Relaxed structures: amorphous Al40Ga30Zn20Mg10 oxide

A learned potential made each cell by melting and quenching, and DFT then relaxed it at 0 K.

A cell of the glass, with its volume free (Al17Ga13Mg4O58Zn9), relaxed in r2SCAN+rVV10:
101
Lattice="10.6062 0 0 0 10.6062 0 0 0 10.6062" pbc="T T T"
Ga 3.023 7.242 0.343
Al 6.123 7.766 0.316
Ga 2.063 1.553 0.43
O 4.784 6.588 0.415
Al 9.312 7.657 0.373
O 10.409 8.985 0.655
Al 4.11 10.168 0.789
O 8.169 0.294 0.875
Zn 3.356 4.308 1.101
Zn 9.983 0.257 1.441
O 2.292 5.885 1.378
Al 5.823 2.039 1.536
O 9.134 4.435 1.514
O 3.415 8.64 1.599
O 5.407 0.372 1.661
O 1.901 2.912 1.688
O 2.814 0.448 1.871
O 9.33 7.023 2.002
O 6.353 8.12 2.068
O 4.541 3.116 2.2
Mg 7.148 9.932 2.322
Zn 4.812 7.179 2.527
Ga 8.581 3.161 2.685
O 6.959 2.467 2.813
Ga 2.263 9.423 2.896
O 0.525 10.112 2.913
O 9.997 2.047 3.024
Al 9.617 5.6 2.999
Ga 10.259 8.362 2.967
Al 0.87 3.088 3.093
O 0.631 4.842 3.196
Al 2.07 6.018 3.243
Mg 3.348 1.741 3.308
O 1.411 7.694 3.268
O 3.894 5.836 3.477
O 8.782 9.359 3.582
Zn 4.962 4.31 3.724
O 6.742 0.217 4.002
O 8.564 4.531 3.995
Zn 9.896 0.319 4.244
O 1.782 2.405 4.437
O 9.712 6.882 4.422
O 3.257 9.666 4.425
Al 6.469 1.912 4.485
Zn 5.062 10.099 4.494
O 4.715 1.646 4.745
Mg 8.091 7.955 4.902
O 6.16 3.702 5.057
O 1.875 5.809 5.182
Al 7.555 4.722 5.435
O 6.236 8.83 5.517
O 7.04 6.357 5.626
Ga 0.415 6.806 5.676
O 7.703 1.603 5.802
Zn 7.551 10.299 5.836
O 0.26 0.4 5.882
Al 1.35 1.813 6.062
Zn 3.038 8.771 6.125
O 4.136 7.132 6.356
Al 5.858 7.378 6.426
O 1.153 8.319 6.431
Mg 4.547 2.532 6.5
O 8.927 9.095 6.473
Ga 3.005 5.753 6.63
O 8.423 4.055 6.831
O 2.842 1.569 6.987
Al 0.022 9.589 7.012
O 3.669 4.131 7.061
O 0.347 2.821 7.157
O 10.382 5.995 7.241
Ga 7.775 2.377 7.442
Al 10.027 4.3 7.494
O 3.96 9.808 7.576
O 6.023 2.725 7.89
O 6.302 7.814 8.051
Al 2.843 0.38 8.264
O 1.145 10.459 8.266
O 2.143 5.717 8.387
Zn 8.134 8.568 8.369
Ga 5.462 9.403 8.528
O 10.163 8.62 8.626
O 6.989 10.455 8.617
Ga 2.817 3.958 8.715
O 8.87 1.589 8.785
Ga 0.65 6.875 8.773
Al 0.049 2.146 8.998
O 9.999 3.838 9.206
O 1.767 2.626 9.419
Ga 5.95 3.695 9.489
O 1.863 8.095 9.746
O 7.203 4.957 9.794
Al 0.65 9.537 9.785
Al 7.618 0.878 9.932
O 3.292 0.468 9.997
O 4.171 3.879 9.969
O 10.015 6.333 10.071
Ga 8.923 4.821 10.322
O 7.755 7.97 10.306
O 5.124 9.131 10.305
O 0.382 0.825 10.434
O 6.552 2.227 10.55

A cell of the glass, with its volume free (Al17Ga13Mg4O57Zn8), relaxed in r2SCAN+rVV10:
99
Lattice="10.4989 0 0 0 10.4989 0 0 0 10.4989" pbc="T T T"
O 5.15 4.424 0.116
O 8.331 8.277 0.109
Ga 1.172 9.553 0.132
Al 0.324 5.514 0.287
Zn 3.207 4.512 0.389
O 1.236 0.779 0.811
Al 6.708 8.06 0.824
Al 2.89 1.677 0.934
O 5.818 9.589 0.924
O 1.885 5.718 1.115
Ga 4.04 9.159 1.195
O 6.113 2.109 1.684
O 9.93 6.1 1.725
O 8.161 0.279 1.802
O 0.65 8.665 1.788
O 3.498 0.239 1.973
Al 6.417 0.389 1.992
O 3.357 2.959 2.034
Ga 1.826 7.189 2.181
O 7.154 7.521 2.406
Zn 9.162 7.782 2.356
O 3.561 7.888 2.465
O 7.692 4.624 2.7
O 10.111 2.817 2.782
Ga 9.502 4.651 2.812
Zn 1.129 10.349 2.763
Al 8.969 1.375 2.915
Ga 6.574 3.243 3.139
O 5.707 10.411 3.517
O 5.22 4.397 3.634
Mg 6.449 6.028 3.607
Al 3.771 3.42 3.65
O 10.016 0.309 3.78
Ga 3.873 0.371 3.881
O 2.055 1.058 3.898
O 7.688 1.98 4.013
O 1.839 7.003 4.022
Zn 6.797 8.865 4.012
Ga 1.031 2.533 4.082
O 2.207 4.005 4.249
Al 3.577 7.679 4.343
O 8.868 8.188 4.296
O 5.393 7.596 4.408
O 10.059 5.205 4.507
O 4.364 2.061 4.732
Ga 1.385 5.523 5.01
O 3.351 9.379 4.973
Ga 9.414 9.722 5.117
O 6.994 6.128 5.583
O 7.703 10.265 5.627
O 0.13 2.542 5.657
Al 7.464 1.652 5.826
Zn 9.267 3.892 5.795
O 3.684 6.566 5.796
Mg 8.738 6.987 5.901
O 7.324 3.454 6.054
Al 5.428 7.004 6.155
Al 4.541 1.864 6.51
O 0.091 10.189 6.481
O 1.469 5.175 6.81
O 10.44 7.491 6.797
Al 3.567 9.456 6.768
O 6.103 1.118 6.854
O 5.215 8.745 6.93
Al 0.022 1.404 6.969
Ga 7.125 4.961 7.109
Al 6.785 9.643 7.141
O 3.461 0.651 7.206
O 8.768 1.658 7.179
Mg 3.436 5.13 7.236
O 9.112 5.244 7.207
O 7.752 8.125 7.255
O 3.869 3.19 7.456
O 5.417 5.739 7.515
Al 0.583 8.895 7.571
Al 0.162 5.966 7.653
O 2.306 8.641 7.684
O 1.055 1.665 8.311
Ga 2.867 2.062 8.598
Al 7.853 1.444 8.665
O 7.337 10.261 8.75
Zn 7.643 7.319 8.932
O 7.247 5.405 9.052
Zn 2.551 7.304 9.114
O 3.512 5.733 9.157
O 0.009 9.325 9.229
O 0.568 6.396 9.297
O 6.944 2.728 9.359
Al 5.338 5.717 9.374
O 9.154 1.218 9.872
Zn 8.222 4.089 9.962
Ga 8.795 9.92 9.955
O 4.127 1.447 10.055
Mg 0.327 2.231 10.111
O 5.784 7.252 10.122
O 2.185 2.969 10.208
O 2.793 8.753 10.405
Ga 5.486 2.646 10.483
O 9.984 3.997 10.494

A cell of the glass, with its volume free (Al17Ga13Mg5O59Zn9), relaxed in r2SCAN+rVV10:
103
Lattice="10.7129 0 0 0 10.7129 0 0 0 10.7129" pbc="T T T"
Al 8.98 1.278 0.215
Mg 2.865 0.838 0.524
O 1.028 7.103 0.47
Al 5.089 7.669 0.462
Zn 2.345 8.563 0.559
O 4.861 1.192 0.723
O 7.831 2.594 0.713
Ga 4.47 3.054 0.773
Ga 9.631 8.935 1.141
O 10.461 2.336 1.171
O 8.03 8.081 1.175
Zn 1.179 3.789 1.424
Mg 9.251 3.934 1.376
O 9.476 0.056 1.607
O 2.941 3.32 1.84
O 1.771 0.48 2.172
O 5.537 3.757 2.156
O 10.569 5.052 2.242
O 5.278 7.387 2.212
Al 0.131 1.051 2.254
Ga 0.775 6.662 2.273
O 2.874 8.698 2.37
Ga 7.05 2.797 2.51
O 0.02 8.395 2.513
Zn 7.139 7.231 2.609
O 6.903 1.034 3.135
O 8.507 3.677 3.185
O 2.383 6.161 3.198
Ga 3.795 7.412 3.336
Al 2.414 10.055 3.353
Mg 8.576 0.166 3.536
Zn 3.933 3.774 3.452
O 10.159 1.265 3.827
O 8.106 6.258 3.808
Al 9.552 5.002 3.975
Ga 5.39 0.745 4.149
O 3.944 10.328 4.175
O 0.058 6.487 4.293
Ga 10.538 8.369 4.461
O 8.847 9.249 4.517
O 4.903 2.433 4.555
O 0.364 4.015 4.633
Al 1.57 5.434 4.738
O 1.295 9.595 4.679
Al 0.118 2.319 5.021
O 3.072 4.45 5.047
O 4.316 7.715 5.072
Al 7.343 5.863 5.332
O 1.656 1.539 5.409
O 5.88 4.948 5.492
O 5.963 10.475 5.645
O 8.716 4.814 5.72
Al 5.473 3.317 5.95
Al 4.495 9.344 5.88
Al 1.685 10.622 6.12
Zn 3.997 6.005 6.221
O 1.928 6.36 6.21
Zn 2.569 2.987 6.308
O 7.261 7.356 6.285
Ga 8.502 8.758 6.267
O 10.263 8.14 6.438
O 9.782 2.126 6.455
O 6.878 2.363 6.586
Ga 8.455 3.353 6.763
O 3.166 10.085 6.805
Ga 6.599 0.556 7.179
O 4.253 3.153 7.169
Al 0.787 7.167 7.226
O 8.145 10.216 7.421
O 0.576 0.014 7.472
O 5.182 8.828 7.493
Al 6.252 7.517 7.769
Al 10.656 1.584 7.931
O 1.214 2.846 7.875
O 5.141 6.148 7.879
O 1.845 7.998 8.42
O 8.515 3.879 8.507
O 0.143 6.107 8.482
Mg 3.611 9.228 8.629
O 5.625 0.754 8.734
Zn 4.526 2.315 8.797
O 7.617 7.952 8.825
O 2.907 5.043 9.085
Zn 0.812 9.651 9.054
Ga 8.364 9.611 9.194
Al 1.961 3.565 9.26
Ga 9.897 4.82 9.321
O 9.791 1.298 9.388
Al 4.609 5.616 9.484
Ga 1.781 6.466 9.62
O 5.263 3.9 9.941
O 2.992 2.393 10.036
Zn 7.203 3.935 10.039
O 9.943 9.095 10.019
O 2.422 10.057 10.092
O 0.682 4.228 10.26
Al 5.851 0.135 10.422
O 7.624 0.082 10.419
O 6 6.367 10.418
Mg 7.843 6.879 10.404
O 3.605 7.059 10.392
O 5.17 9.257 10.492
O 8.684 5.194 10.685

A cell of the glass, with its volume free (Al17Ga13Mg4O57Zn8), relaxed in r2SCAN+rVV10:
99
Lattice="10.4296 0 0 0 10.4296 0 0 0 10.4296" pbc="T T T"
Al 4.144 7.319 0.058
O 7.211 9.51 0.059
O 0.838 5.065 0.205
Al 8.223 0.517 0.304
O 2.81 3.119 0.35
Al 7.553 3.022 0.412
O 6.632 4.491 0.351
O 3.947 5.546 0.374
Al 10.346 6.607 0.378
O 8.562 6.445 0.571
O 3.341 0.604 0.891
O 9.166 3.532 0.853
Al 2.465 4.753 0.856
O 6.8 1.594 1.054
Ga 1.845 1.722 1.21
O 3.121 7.903 1.421
Ga 5.275 4.968 1.523
Mg 4.964 1.554 1.626
Zn 10.22 9.455 1.688
O 0.449 7.564 1.778
O 9.006 0.532 1.938
Zn 6.572 9.378 1.902
O 1.429 0.018 2.341
Ga 7.815 6.569 2.337
Ga 3.195 9.563 2.314
Zn 9.627 2.319 2.366
O 4.939 3.37 2.374
O 2.417 5.387 2.459
O 4.995 10.169 2.617
O 5.987 6.193 2.71
Al 1.97 7.117 2.714
O 1.192 2.646 2.763
O 7.811 8.33 2.918
O 8.938 5.59 3.376
Ga 1.624 1.175 3.841
O 2.667 8.495 3.827
O 3.434 1.238 3.923
O 8.726 2.853 3.94
Al 5.318 3.343 4.07
Mg 2.125 4.424 4.135
Al 4.903 0.329 4.394
O 1.452 6.472 4.419
O 6.007 1.746 4.48
Al 8.326 4.438 4.558
O 6.595 4.375 4.711
Al 7.752 8.725 4.676
Zn 10.027 6.44 4.848
O 6.066 9.469 4.799
O 4.047 4.251 4.918
Mg 5.458 6.015 4.858
Ga 7.834 1.615 4.967
O 8.465 10.364 5.005
O 9.39 8.158 5.281
O 0.746 0.766 5.361
Al 2.357 7.653 5.423
O 1.074 3.757 5.621
O 6.804 7.399 5.724
Ga 10.082 9.741 5.883
O 8.836 5.333 6.013
O 4.099 7.45 5.965
O 4.274 0.043 6.16
Al 5.457 8.618 6.195
O 8.601 2.363 6.501
O 1.6 8.851 6.539
Zn 2.385 0.255 6.613
Mg 0.129 2.361 6.605
Zn 4.792 3.699 6.718
Ga 7.465 6.104 7.021
O 1.922 6.402 6.959
O 5.524 5.523 7.074
Ga 1.344 4.648 7.181
O 5.968 2.275 7.329
Al 5.249 0.67 7.537
Ga 3.815 6.091 7.55
O 5.974 9.436 7.746
O 9.79 10.071 7.656
O 1.537 1.51 7.806
O 3.162 4.238 7.818
Ga 7.66 2.944 7.919
O 0.135 3.797 8.286
Ga 1.655 7.937 8.292
O 7.689 4.748 8.447
O 7.635 7.373 8.505
O 4.105 1.048 8.777
Zn 9.137 8.602 8.795
Zn 2.839 2.598 8.878
O 3.302 7.216 8.899
Ga 0.479 0.405 9.007
O 0.17 7.329 9.206
O 1.946 9.612 9.217
Al 6.29 8.556 9.341
O 8.141 1.988 9.445
Al 7.294 5.905 9.802
Al 3.487 10.206 9.784
Al 10.416 3.561 10.021
O 4.684 9.027 10.064
O 5.912 6.98 10.172
O 9.695 9.948 10.166
O 0.583 1.868 10.283

A cell of the glass, with its volume free (Al18Ga12Mg4O58Zn9), relaxed in r2SCAN+rVV10:
101
Lattice="10.7967 0 0 0 10.7967 0 0 0 10.7967" pbc="T T T"
Ga 2.155 2.422 0.028
O 5.053 10.074 0.239
O 1.891 6.68 0.313
Zn 6.422 8.265 0.291
O 2.704 0.7 0.514
O 8.306 0.893 0.546
O 5.748 1.874 0.482
Ga 0.833 5.141 0.54
O 7.378 6.067 0.692
O 10.057 6.092 0.879
O 10.767 9.641 1.149
O 1.554 3.62 1.299
O 5.108 4.133 1.54
Ga 1.659 10.317 1.49
Ga 8.269 2.021 1.946
Al 6.582 4.977 1.861
Al 4.651 9.571 1.936
Ga 2.111 7.428 2
O 2.976 9.046 2.03
O 7.921 3.831 2.14
Al 8.809 6.179 2.144
O 5.803 8.29 2.145
Mg 5.109 2.074 2.362
O 8.552 7.918 2.632
O 9.966 2.177 2.743
Ga 10.073 8.916 2.757
O 2.315 5.87 2.913
O 1.39 0.476 3.041
Zn 2.673 3.957 3.034
O 4.851 0.082 3.069
O 7.178 5.98 3.161
O 6.967 1.623 3.256
O 0.756 7.936 3.332
O 9.981 5.551 3.407
Al 6.867 7.756 3.469
O 3.662 2.451 3.624
Ga 10.144 3.745 3.748
Al 10.662 0.88 3.754
O 9.546 10.344 3.767
Ga 0.885 6.053 4.127
Al 6.262 0.271 4.165
Zn 2.988 0.556 4.186
Zn 7.298 3.582 4.188
O 1.068 4.047 4.402
O 6.888 9.437 4.492
O 5.729 4.089 4.959
O 5.929 7.237 4.975
O 8.93 3.463 5.089
O 2.652 9.642 5.127
O 10.757 1.531 5.374
Mg 4.463 2.611 5.466
O 3.539 5.32 5.513
Al 5.229 5.679 5.486
O 5.684 0.944 5.649
Zn 8.808 9.914 5.607
Al 1.323 8.628 5.706
Zn 1.506 2.688 5.763
O 1.251 6.808 5.79
Al 6.153 8.666 6.023
O 10.411 8.98 6.146
O 2.903 1.392 6.156
Al 9.327 2.179 6.247
O 8.216 0.839 6.403
Ga 2.386 5.681 6.842
O 4.699 8.924 6.948
Ga 3.254 10.234 6.901
O 7.542 8.936 7.045
Al 6.581 1.505 7.112
O 5.638 5.807 7.225
O 7.415 3.132 7.307
O 1.906 3.918 7.331
O 4.967 2.602 7.437
O 1.724 9.212 7.442
O 10.066 3.089 7.565
Ga 5.885 4.105 7.781
Zn 8.737 4.353 7.95
Al 0.008 9.127 7.891
Mg 3.192 2.167 8.164
Zn 4.639 7.362 8.153
O 2.825 6.651 8.353
Al 7.884 9.922 8.426
O 3.702 0.298 8.519
Al 0.659 3.479 8.516
O 6.786 0.537 8.625
O 9.636 10.171 8.665
O 8.301 5.922 8.788
O 0.194 7.774 9.022
O 1.288 2.052 9.258
Al 1.893 7.597 9.532
O 6.141 4.332 9.64
O 0.296 4.782 9.591
Zn 9.857 6.44 9.749
O 5.716 7.203 9.696
Al 6.878 5.931 9.798
O 3.597 3.152 9.943
Al 3.538 10.416 10.079
O 2.509 9.067 10.173
O 7.644 9.466 10.182
Ga 6.619 0.44 10.51
Mg 9.462 10.259 10.64
Al 5.107 3.402 10.71

A cell of the glass, with its volume free (Al17Ga13Mg5O58Zn8), relaxed in r2SCAN+rVV10:
101
Lattice="10.5598 0 0 0 10.5598 0 0 0 10.5598" pbc="T T T"
O 0.53 0.884 0.261
O 4.853 4.628 0.328
O 6.171 10.184 0.489
Al 1.223 5.021 0.619
Zn 7.2 6.756 0.694
Ga 8.07 10.12 0.716
O 8.873 8.184 0.773
Ga 2.154 0.248 0.93
Al 5.007 0.838 1.059
O 8.578 1.36 1.114
Ga 2.996 7.539 1.167
O 0.018 3.581 1.301
Al 10.292 1.708 1.629
O 5.876 2.253 1.679
Al 4.869 3.722 1.816
O 2.075 9.168 1.782
O 1.92 5.97 2.012
O 3.296 3.077 2.054
O 4.262 0.127 2.518
Ga 7.625 2.132 2.542
O 1.329 0.935 2.601
O 8.014 3.992 2.626
O 7.414 6.836 2.602
O 4.175 7.615 2.649
O 7.965 9.726 2.633
Ga 8.839 8.076 2.746
O 0.116 8.241 3.034
Ga 9.901 3.97 3.081
O 5.354 4.815 3.106
O 9.554 2.089 3.273
Ga 2.276 2.434 3.346
Al 7.038 5.278 3.303
Ga 0.957 6.658 3.386
Al 3.974 9.184 3.428
Al 1.144 9.713 3.355
O 9.942 5.741 3.684
O 1.032 3.65 3.937
Mg 4.062 6.073 3.914
O 6.798 1.537 4.136
Zn 4.916 1.081 4.151
Zn 7.008 9.326 4.259
O 2.489 9.135 4.43
O 10.557 10.326 4.556
O 2.243 6.531 4.737
O 5.195 9.538 4.723
O 3.22 1.75 4.79
O 8.573 8.229 4.84
O 7.361 5.347 5.021
Zn 10.246 1.557 5.063
Zn 1.259 4.838 5.432
Zn 9 6.287 5.364
Al 7.183 2.122 5.738
Al 9.846 9.198 5.669
O 4.757 5.977 5.816
Al 2.197 8.052 5.948
O 8.8 2.624 5.979
O 0.436 7.992 6.129
Al 6.179 5.008 6.245
Al 2.612 2.373 6.335
O 5.928 3.246 6.341
O 2.798 4.092 6.312
O 0.852 2.331 6.466
O 10.236 5.182 6.547
Mg 5.132 9.391 6.716
O 6.555 0.852 6.811
Al 3.533 5.488 6.98
O 6.829 8.537 7.106
O 9.549 10.176 7.078
Ga 9.983 3.401 7.155
O 3.147 9.045 7.19
O 2.271 6.652 7.354
O 3.752 1.685 7.498
Mg 0.23 6.75 7.629
Al 5.49 2.02 7.692
O 6.862 5.434 7.798
Zn 7.717 10.166 7.838
Ga 7.282 7.183 8.226
O 4.36 4.975 8.414
Ga 3.285 0.144 8.518
O 1.483 0.517 8.526
O 9.078 7.145 8.529
O 5.072 10.162 8.557
Ga 10.468 10.082 8.741
O 9.954 3.184 8.929
Mg 2.578 7.843 8.899
O 6.081 2.657 9.148
O 0.654 8.382 9.27
Zn 1.054 2.271 9.441
Ga 6.161 4.45 9.381
O 8.741 10.146 9.514
O 6.342 7.658 9.78
Al 3.46 4.837 9.876
Al 5.356 9.09 9.922
O 2.036 3.847 10.062
Al 9.874 7.479 10.071
O 2.573 6.315 10.279
O 3.724 8.604 10.307
Mg 9.224 4.244 10.377
O 7.523 5.064 10.444
O 3.582 0.838 10.504
O 10.39 5.878 10.554
